Relaxed surfaces of Zn3As2S2 (I41/amd)

Miller indices refer to the conventional cell with roughly a = 3.8 Å, c = 39.1 Å. A slab's termination, or an adsorbate's site, needn't be the most stable one. Unless it was free, the lattice is the bulk crystal's, which may come from another functional.

A (1 1 14) slab (24 As, 24 S and 36 Zn atoms), relaxed in r2SCAN+rVV10:
84
Lattice="5.5347 0 0 0 27.113 0 0 0 23.7668" pbc="T T F"
As 4.646 11.094 6.825
As 3.01 12.852 6.751
As 2.272 24.65 6.825
As 3.908 26.409 6.751
S 4.261 6.994 6.991
S 2.657 20.55 6.991
S 4.061 3.195 7.056
S 2.858 16.751 7.056
Zn 3.459 9.073 7.364
Zn 3.459 22.63 7.364
Zn 2.868 1.292 7.53
Zn 4.05 14.849 7.53
Zn 3.096 5.138 7.584
Zn 3.823 18.695 7.584
Zn 0.094 7.101 8.847
Zn 1.29 20.658 8.847
Zn 5.385 3.22 8.936
As 1.56 9.077 8.886
Zn 1.843 13.045 8.871
Zn 1.534 16.776 8.936
As 5.358 22.633 8.886
Zn 5.075 26.601 8.871
S 1.309 5.121 9.019
As 0.274 11.13 8.962
S 0.075 18.677 9.019
As 1.11 24.687 8.962
S 1.14 1.303 9.062
S 0.244 14.86 9.062
As 4.2 7.125 10.846
As 2.719 20.682 10.846
Zn 2.53 1.365 10.947
S 3.994 3.239 10.893
Zn 2.706 5.176 10.908
As 2.909 9.194 10.924
Zn 4.381 11.171 10.944
S 2.992 13.036 10.935
Zn 4.388 14.921 10.947
S 2.924 16.795 10.893
Zn 4.212 18.732 10.908
As 4.01 22.75 10.924
Zn 2.538 24.727 10.944
S 3.927 26.592 10.935
S 1.159 1.362 12.832
Zn 5.305 3.228 12.823
As 1.243 5.204 12.843
Zn 1.621 13.034 12.82
S 0.224 14.919 12.832
Zn 1.614 16.784 12.823
As 0.141 18.761 12.843
Zn 5.297 26.59 12.82
As 5.486 7.273 12.921
Zn 1.445 9.222 12.859
S 0.157 11.159 12.874
As 1.432 20.83 12.921
Zn 5.473 22.779 12.859
S 1.227 24.716 12.874
S 2.842 9.277 14.748
S 3.011 13.095 14.705
S 4.076 22.834 14.748
S 3.907 26.652 14.705
As 3.877 3.268 14.805
Zn 4.301 11.178 14.83
As 3.041 16.824 14.805
Zn 2.617 24.735 14.83
Zn 2.308 1.353 14.895
As 2.591 5.321 14.881
Zn 4.057 7.297 14.92
Zn 4.611 14.91 14.895
As 4.327 18.878 14.881
Zn 2.861 20.853 14.92
Zn 1.055 9.26 16.182
Zn 1.283 13.106 16.237
Zn 0.329 22.816 16.182
Zn 0.101 26.662 16.237
Zn 0.692 5.325 16.403
Zn 0.692 18.881 16.403
S 0.09 11.204 16.711
S 1.293 24.76 16.711
S 5.424 7.404 16.775
S 1.494 20.961 16.775
As 5.04 3.305 16.942
As 1.879 16.861 16.942
As 1.141 1.546 17.016
As 0.243 15.102 17.016
